Relaxed structures from a DFT study of these cases:
- a Si dangling bond (backed by one Ge, one O and one Si) with P in place of the Si near the interface of HfO2/SiO2 on Si0.5Ge0.5(001) strained to Si
- a Si dangling bond (backed by one Ge, one O and one Si) near the interface of HfO2/SiO2 on Si0.5Ge0.5(001) strained to Si

They can include metastable forms and reference structures, such as a clean host or a free molecule. Learned potentials proposed many of the starting structures, and made any amorphous part.

A periodic cell (Ge40H3Hf33O130PSi81, charge +1, net moment 1 μB), relaxed in r2SCAN:
288
Lattice="10.8885 0 0 0 10.8885 0 1.0953 -0.3708 38.3968" pbc="T T T"
O 2.838 2.738 0.032
O 8.302 8.116 0.078
Si 9.455 9.26 0.132
Si 4.027 3.85 0.156
Si 1.961 7.036 0.228
Si 4.027 9.428 0.222
Si 1.583 1.728 0.261
Si 7.205 6.952 0.336
Si 7.476 1.794 0.416
Si 9.111 3.607 0.43
Si 0.194 8.091 1.438
Si 2.821 0.08 1.497
Si 5.637 2.734 1.543
Ge 5.592 8.212 1.529
Si 8.464 0.03 1.57
Si 3.011 5.473 1.58
Ge 0.059 2.783 1.677
Si 8.298 5.395 1.682
Si 4.241 1.368 2.908
Si 9.75 6.776 2.932
Ge 1.526 9.502 2.88
Ge 7.002 9.588 2.94
Ge 1.536 4.183 2.976
Ge 4.301 6.831 3.021
Ge 9.734 1.308 3.105
Ge 6.913 4.076 3.061
Si 5.568 0.01 4.347
Si 2.899 2.729 4.31
Si 8.369 8.154 4.298
Si 8.341 2.723 4.431
Si 0.15 5.473 4.414
Si 2.906 8.212 4.367
Ge 5.615 5.473 4.5
Ge 0.24 10.825 4.456
Ge 6.962 1.34 5.762
Ge 1.596 1.395 5.806
Ge 4.172 4.078 5.796
Si 9.704 4.084 5.799
Ge 1.554 6.828 5.758
Ge 7.049 6.86 5.824
Si 4.258 9.541 5.779
Ge 9.66 9.487 5.787
Si 2.934 0.006 7.203
Si 8.338 0.006 7.184
Ge 5.599 2.725 7.194
Si 11.04 2.715 7.199
Si 8.372 5.435 7.211
Si 2.884 5.487 7.208
Si 5.6 8.182 7.199
Ge 11.059 8.151 7.225
Si 9.68 1.344 8.576
Ge 4.249 1.372 8.636
Ge 1.537 4.097 8.576
Ge 6.972 4.101 8.612
Si 4.259 6.804 8.589
Ge 9.681 6.794 8.649
Ge 7.005 9.525 8.59
Ge 1.551 9.551 8.611
Ge 5.661 0.015 10.048
Si 10.986 -0.032 9.99
Si 8.32 2.679 9.976
Si 2.927 2.799 10.012
Si 5.571 5.442 10.017
Si 2.932 8.166 9.984
Ge 11.068 5.43 10.07
Si 8.343 8.185 10.051
Ge 1.532 1.362 11.25
Ge 9.602 4.054 11.396
Ge 1.581 6.85 11.431
Ge 6.957 6.796 11.4
Ge 4.286 9.505 11.414
Ge 7.019 1.378 11.508
Si 4.268 4.108 11.475
Si 9.671 9.518 11.47
Si 2.906 0.074 12.666
Ge 11.019 2.636 12.718
Si 8.289 5.441 12.828
Si 11.046 8.154 12.836
Si 8.32 -0.065 12.927
Si 5.604 2.734 12.889
Si 2.939 5.512 12.854
Ge 5.657 8.163 12.925
Ge 1.459 4.113 14.043
Ge 1.603 9.594 14.054
Si 4.216 1.318 14.166
Si 9.729 6.717 14.187
Ge 9.733 1.273 14.258
Ge 6.946 4.109 14.319
Ge 4.193 6.878 14.39
Ge 7.034 9.497 14.484
Si 2.601 2.537 15.383
Si 0.534 0.185 15.539
Si 8.71 2.99 15.486
P 10.957 5.293 15.51
Si 5.056 10.445 15.527
Si 3.261 8.794 15.553
Si 5.832 5.764 15.671
Si 8.288 7.788 15.774
O 1.544 1.408 15.916
O 9.825 4.14 15.915
O 7.058 6.761 16.067
O 3.091 3.312 16.718
O 8.213 2.232 16.834
H 5.307 0.035 16.916
O 11.211 10.268 16.943
O 2.501 8.687 17.02
O 5.116 5.425 17.081
O 8.967 8.041 17.246
Si 1.301 9.367 17.905
O 6.527 3.585 18.209
Si 7.899 2.736 18.348
Si 2.627 3.361 18.277
O 10.075 5.892 18.322
O 1.11 3.966 18.386
Si 5.342 4.651 18.479
Si 9.824 7.477 18.525
O 11.253 8.232 18.561
O 9.28 3.461 18.826
O 2.709 1.867 18.861
O 3.862 4.177 18.967
Si 10.556 4.484 18.986
O 1.988 10.248 19.064
O 7.467 1.515 19.285
O 5.963 5.585 19.639
Si 2.106 0.767 19.869
O 9.026 7.736 19.939
O 0.611 1.306 20.226
O 6.703 10.083 20.302
Si 7.567 0.558 20.577
O 10.785 4.736 20.551
O 9.168 0.282 20.738
Si 6.428 5.198 21.148
O 2.984 0.605 21.205
Si 10.422 1.051 21.38
O 7.876 4.538 21.388
Si 9.236 8.001 21.537
Hf 6.039 8.817 21.644
O 5.33 4.16 21.774
O 6.43 6.674 21.84
O 10.419 8.957 21.873
O 7.119 1.221 21.97
O 3.303 5.766 21.986
O 10.063 2.432 22.226
Hf 9.759 4.478 22.16
O 4.187 8.243 22.197
O 9.359 6.592 22.393
O 7.905 8.59 22.372
O 2.891 3.154 22.5
Si 3.932 4.375 22.526
O 1.591 7.701 22.468
O 11.062 0.285 22.659
Si 3.056 7.194 22.69
O 5.428 10.294 22.901
Hf 3.19 1.047 23.126
Hf 0.728 9.238 23.435
O 11.333 4.829 23.469
O 2.616 9.965 23.606
Hf 7.626 6.657 23.661
Hf 6.618 0.864 23.863
O 4.944 1.975 23.912
O 1.621 1.821 24.053
O 6.512 5.027 24.142
O 3.879 4.614 24.181
Hf 10.469 1.546 24.285
O 8.444 1.996 24.329
O 8.901 4.878 24.269
O 3.388 7.22 24.366
O 5.921 7.635 24.359
Hf 4.473 9.207 24.449
Hf 1.883 3.837 24.497
O 11.502 7.836 24.975
Hf 10.47 6.042 25.061
O 8.775 7.467 25.113
O 10.671 10.607 25.055
O 6.255 10.162 25.216
Hf 7.541 3.62 25.335
Hf 5.08 5.94 25.306
O 3.75 0.35 25.374
O 11.034 3.086 25.58
O 1.419 5.489 25.792
O 6.62 1.684 25.873
Hf 4.582 2.213 26.049
O 2.753 3.018 26.221
O 5.626 4.026 26.251
Hf 2.193 7.328 26.33
O 3.752 8.784 26.35
O 6.739 6.283 26.645
O 3.798 6.037 26.83
O 8.639 9.777 26.846
O 9.826 6.002 26.933
Hf 6.855 -0.238 27.082
Hf 8.335 7.596 27.108
Hf 10.558 10.428 27.108
O 1.489 0.784 27.17
O 8.033 3.765 27.229
O 1.315 9.127 27.189
Hf 3.054 10.484 27.223
O 9.958 1.461 27.352
Hf 0.972 2.724 27.475
O 4.726 0.895 27.674
O 6.532 8.82 27.88
Hf 6.543 4.923 28.211
O 10.008 7.95 28.346
O 1.975 6.909 28.392
O 7.301 1.138 28.516
O 10.424 3.919 28.527
O 2.275 3.796 28.64
Hf 8.91 2.501 28.697
O 4.939 3.669 28.769
Hf 3.411 5.479 28.809
O 8.058 6.177 28.871
Hf 9.989 5.86 29.072
O 5.257 6.391 29.169
O 2.804 9.725 29.184
O 10.655 10.34 29.195
Hf 0.868 8.518 29.297
Hf 5.632 1.885 29.523
O 0.957 1.872 29.671
O 7.33 3.473 29.726
Hf 5.801 8.33 29.708
O 5.441 10.484 29.979
O 3.764 1.51 30.221
O 11.1 6.945 30.441
Hf 2.391 2.973 30.517
O 9.308 1.885 30.596
O 2.94 5.12 30.7
O 7.415 8.202 30.691
Hf 3.639 10.364 30.835
Hf 10.931 0.495 30.903
O 9.565 4.669 31.062
O 4.436 8.47 31.211
O 0.954 9.367 31.209
O 5.883 2.507 31.564
Hf 7.96 3.245 31.711
O 1.979 0.863 31.924
O 1.089 3.696 31.97
Si 10.608 4.507 32.275
Si 7.74 8.409 32.258
O 3.532 3.386 32.392
O 7.107 4.929 32.401
O 9.2 7.849 32.535
Hf 11.191 7.872 32.455
O 9.913 0.094 32.598
O 2.421 7.219 32.583
O 7.488 9.957 32.628
Si 4.861 2.606 32.834
Hf 2.542 5.19 32.768
O 11.262 5.818 32.946
O 7.838 1.713 32.958
O 3.248 9.843 33.021
O 6.53 7.595 33.079
Si 8.438 0.249 33.235
O 4.29 1.128 33.222
Si 2.78 0.479 33.308
O 4.753 5.947 33.261
Hf 4.086 7.957 33.271
O 9.796 3.581 33.377
Si 6.402 5.942 33.407
O 5.461 3.327 34.175
O 11.226 8.715 34.261
O 1.952 0.776 34.629
O 2.463 5.192 34.738
O 7.207 5.841 34.829
O 8.29 0.062 34.863
Si 10.007 3.431 35.032
O 3.449 7.613 35.142
O 11.528 2.877 35.398
O 8.812 2.511 35.584
O 9.671 4.911 35.578
O 9.285 7.463 35.584
O 3.507 2.539 35.669
Si 5.133 2.796 35.692
Si 2.471 6.448 35.749
Si 10.786 8.13 35.685
O 6.216 1.569 35.837
Si 1.977 1.951 35.75
Si 8.517 6.049 35.774
Si 7.829 1.241 35.861
O 11.856 6.978 36.068
O 10.833 9.207 36.944
O 5.461 3.786 36.959
O 1.882 1.247 37.215
O 2.894 5.869 37.221
O 7.91 5.949 37.286
O 8.151 0.773 37.371
H 5.726 9.607 37.379
H 10.693 3.668 37.504
O 4 7.936 38.222

A periodic cell (Ge40H3Hf33O130PSi81), relaxed in HSE06:
288
Lattice="10.8885 0 0 0 10.8885 0 1.0953 -0.3708 38.3968" pbc="T T T"
O 2.841 2.723 0.031
O 8.305 8.108 0.079
Si 4.025 3.836 0.179
Si 1.961 7.04 0.249
Si 9.455 9.25 0.156
Si 4.023 9.424 0.244
Si 1.591 1.715 0.283
Si 7.47 1.788 0.446
Si 7.204 6.953 0.358
Si 9.097 3.594 0.46
Si 2.823 0.075 1.513
Si 0.193 8.084 1.452
Ge 5.588 8.206 1.542
Si 8.464 0.021 1.58
Si 5.632 2.727 1.562
Si 3.011 5.469 1.582
Ge 0.059 2.774 1.683
Si 8.294 5.393 1.694
Si 4.24 1.361 2.927
Si 9.749 6.768 2.947
Ge 1.528 9.496 2.896
Ge 1.535 4.18 2.984
Ge 4.302 6.82 3.038
Ge 7.001 9.583 2.954
Ge 9.737 1.297 3.118
Ge 6.914 4.071 3.077
Si 2.898 2.727 4.311
Si 8.371 8.148 4.3
Si 5.568 0.004 4.356
Si 8.345 2.717 4.426
Si 0.152 5.469 4.42
Si 2.909 8.206 4.365
Ge 5.617 5.466 4.508
Ge 0.243 10.817 4.462
Ge 6.964 1.339 5.768
Ge 1.598 1.393 5.812
Ge 4.168 4.072 5.806
Si 9.704 4.077 5.803
Ge 1.555 6.829 5.767
Ge 7.053 6.858 5.833
Si 4.257 9.533 5.786
Ge 9.658 9.481 5.797
Si 2.938 0.004 7.199
Si 8.339 0.005 7.177
Ge 5.597 2.72 7.187
Si 11.04 2.712 7.196
Si 8.378 5.431 7.207
Si 2.885 5.487 7.202
Ge 11.058 8.147 7.221
Si 5.601 8.18 7.197
Si 9.681 1.34 8.574
Ge 4.252 1.368 8.641
Ge 1.538 4.098 8.575
Ge 6.971 4.098 8.609
Si 4.259 6.802 8.588
Ge 1.551 9.55 8.61
Ge 7.008 9.527 8.589
Ge 9.684 6.789 8.656
Ge 5.665 0.012 10.038
Si 10.987 -0.032 9.981
Si 8.322 2.678 9.962
Si 2.93 2.801 9.997
Si 5.571 5.441 10.006
Si 2.936 8.166 9.973
Si 8.346 8.187 10.036
Ge 11.071 5.424 10.064
Ge 1.534 1.366 11.242
Ge 9.602 4.048 11.392
Ge 6.958 6.8 11.389
Ge 1.584 6.85 11.424
Ge 4.287 9.506 11.412
Ge 7.022 1.378 11.501
Si 4.267 4.109 11.463
Si 9.673 9.517 11.461
Si 2.911 0.078 12.644
Ge 11.016 2.632 12.701
Si 8.291 5.446 12.8
Si 2.947 5.514 12.841
Si 11.047 8.156 12.821
Si 8.324 -0.066 12.911
Si 5.601 2.735 12.871
Ge 5.656 8.16 12.908
Ge 1.457 4.115 14.024
Ge 1.607 9.599 14.04
Si 4.214 1.32 14.15
Si 9.726 6.718 14.168
Ge 9.731 1.272 14.253
Ge 6.947 4.118 14.292
Ge 4.2 6.876 14.388
Ge 7.036 9.494 14.466
Si 2.601 2.538 15.361
Si 0.541 0.192 15.516
Si 8.705 3 15.453
P 10.948 5.293 15.477
Si 3.27 8.797 15.526
Si 5.057 10.441 15.498
Si 5.847 5.766 15.652
Si 8.289 7.79 15.755
O 1.546 1.414 15.902
O 9.818 4.146 15.885
O 7.064 6.764 16.068
O 3.086 3.307 16.707
O 8.197 2.262 16.814
H 5.301 0.029 16.89
O 11.225 10.283 16.932
O 2.517 8.701 17.006
O 5.149 5.402 17.07
O 8.972 8.044 17.234
Si 1.315 9.38 17.877
Si 7.908 2.738 18.33
Si 2.624 3.37 18.257
O 6.518 3.56 18.264
O 10.094 5.912 18.331
O 1.113 3.98 18.387
Si 5.344 4.644 18.471
Si 9.838 7.496 18.505
O 11.264 8.252 18.544
O 9.279 3.48 18.808
O 2.698 1.886 18.866
O 3.858 4.184 18.95
Si 10.559 4.495 18.972
O 1.997 10.256 19.051
O 7.522 1.498 19.266
O 5.952 5.582 19.64
Si 2.101 0.771 19.852
O 9.055 7.757 19.933
O 0.602 1.288 20.223
O 6.704 10.089 20.294
O 10.77 4.721 20.545
Si 7.572 0.559 20.567
O 9.164 0.269 20.775
Si 6.413 5.197 21.145
O 2.973 0.62 21.195
Si 10.425 1.044 21.385
O 7.857 4.544 21.41
Si 9.236 7.996 21.532
Hf 6.036 8.811 21.618
O 5.314 4.169 21.781
O 6.41 6.671 21.84
O 10.4 8.95 21.926
O 7.103 1.226 21.952
O 3.291 5.779 22.001
O 10.067 2.425 22.23
Hf 9.751 4.477 22.15
O 4.193 8.248 22.211
O 9.35 6.585 22.382
O 7.892 8.57 22.352
O 2.881 3.172 22.512
Si 3.921 4.388 22.533
O 1.598 7.721 22.477
O 11.075 0.289 22.663
Si 3.058 7.208 22.701
O 5.459 10.271 22.9
Hf 3.168 1.057 23.11
Hf 0.734 9.248 23.45
O 11.311 4.823 23.478
O 2.63 9.977 23.606
Hf 7.617 6.653 23.651
Hf 6.615 0.868 23.845
O 4.926 1.954 23.9
O 1.614 1.837 24.051
O 3.874 4.622 24.186
O 6.507 5.029 24.156
Hf 10.469 1.558 24.279
O 8.438 2.002 24.328
O 8.89 4.884 24.271
O 3.388 7.231 24.373
O 5.92 7.627 24.377
Hf 4.482 9.211 24.45
Hf 1.876 3.847 24.507
O 11.498 7.844 24.984
Hf 10.46 6.049 25.058
O 8.766 7.457 25.11
O 10.672 10.626 25.061
O 6.254 10.176 25.218
Hf 7.534 3.626 25.343
Hf 5.079 5.938 25.321
O 3.744 0.351 25.392
O 11.036 3.081 25.588
O 1.41 5.501 25.785
O 6.609 1.696 25.852
Hf 4.573 2.205 26.035
O 2.747 3.02 26.22
O 5.62 4.025 26.261
Hf 2.192 7.333 26.337
O 3.744 8.792 26.35
O 6.734 6.284 26.659
O 3.79 6.045 26.837
O 8.644 9.779 26.848
O 9.821 6.01 26.934
Hf 6.861 -0.231 27.079
Hf 8.337 7.594 27.11
Hf 10.563 10.44 27.115
O 1.491 0.786 27.183
O 8.02 3.767 27.239
O 1.316 9.133 27.199
Hf 3.055 10.485 27.237
O 9.964 1.468 27.37
Hf 0.971 2.723 27.487
O 4.728 0.911 27.673
O 6.54 8.838 27.888
Hf 6.545 4.93 28.226
O 10.009 7.945 28.349
O 1.977 6.914 28.394
O 7.295 1.152 28.508
O 10.42 3.925 28.53
O 2.275 3.797 28.646
Hf 8.907 2.509 28.707
O 4.943 3.691 28.795
Hf 3.412 5.481 28.818
O 8.06 6.184 28.874
Hf 9.991 5.869 29.075
O 5.252 6.408 29.173
O 2.806 9.729 29.2
O 10.658 10.339 29.195
Hf 0.866 8.521 29.304
Hf 5.63 1.893 29.53
O 0.956 1.878 29.685
O 7.331 3.474 29.738
Hf 5.803 8.345 29.717
O 5.44 10.496 29.977
O 3.765 1.519 30.224
O 11.1 6.945 30.439
Hf 2.391 2.981 30.527
O 9.302 1.878 30.594
O 2.931 5.116 30.702
O 7.412 8.221 30.703
Hf 3.645 10.377 30.849
Hf 10.927 0.494 30.908
O 9.576 4.654 31.084
O 4.449 8.492 31.222
O 0.934 9.365 31.212
O 5.887 2.504 31.575
Hf 7.963 3.246 31.727
O 1.98 0.853 31.926
O 1.1 3.695 31.987
Si 10.619 4.499 32.296
Si 7.749 8.412 32.268
O 3.544 3.395 32.387
O 7.111 4.926 32.421
O 9.207 7.85 32.525
Hf 11.196 7.871 32.472
O 9.915 0.102 32.602
O 2.434 7.222 32.587
O 7.502 9.956 32.647
Si 4.862 2.606 32.843
Hf 2.552 5.195 32.782
O 11.277 5.816 32.941
O 7.849 1.71 32.958
O 3.25 9.847 33.023
O 6.545 7.595 33.085
O 4.283 1.127 33.206
Si 8.447 0.251 33.251
Si 2.777 0.479 33.315
O 4.769 5.96 33.271
Hf 4.094 7.96 33.287
O 9.818 3.58 33.402
Si 6.416 5.946 33.425
O 5.453 3.315 34.186
O 11.213 8.711 34.27
O 1.95 0.78 34.63
O 2.478 5.212 34.742
O 7.219 5.848 34.84
O 8.297 0.068 34.873
Si 10.021 3.426 35.062
O 3.458 7.622 35.144
O 11.541 2.871 35.42
O 8.825 2.5 35.587
O 9.668 4.903 35.595
O 9.295 7.452 35.59
O 3.513 2.521 35.669
Si 5.136 2.783 35.711
Si 10.788 8.13 35.705
O 6.227 1.563 35.83
Si 1.985 1.937 35.773
Si 8.521 6.048 35.801
Si 2.484 6.459 35.764
Si 7.837 1.24 35.881
O 11.867 6.983 36.057
O 5.463 3.765 36.974
O 10.837 9.196 36.961
O 1.9 1.222 37.223
O 2.9 5.886 37.228
O 7.91 5.952 37.3
O 8.151 0.783 37.387
H 5.72 9.602 37.397
H 10.655 3.636 37.519
O 3.99 7.944 38.235
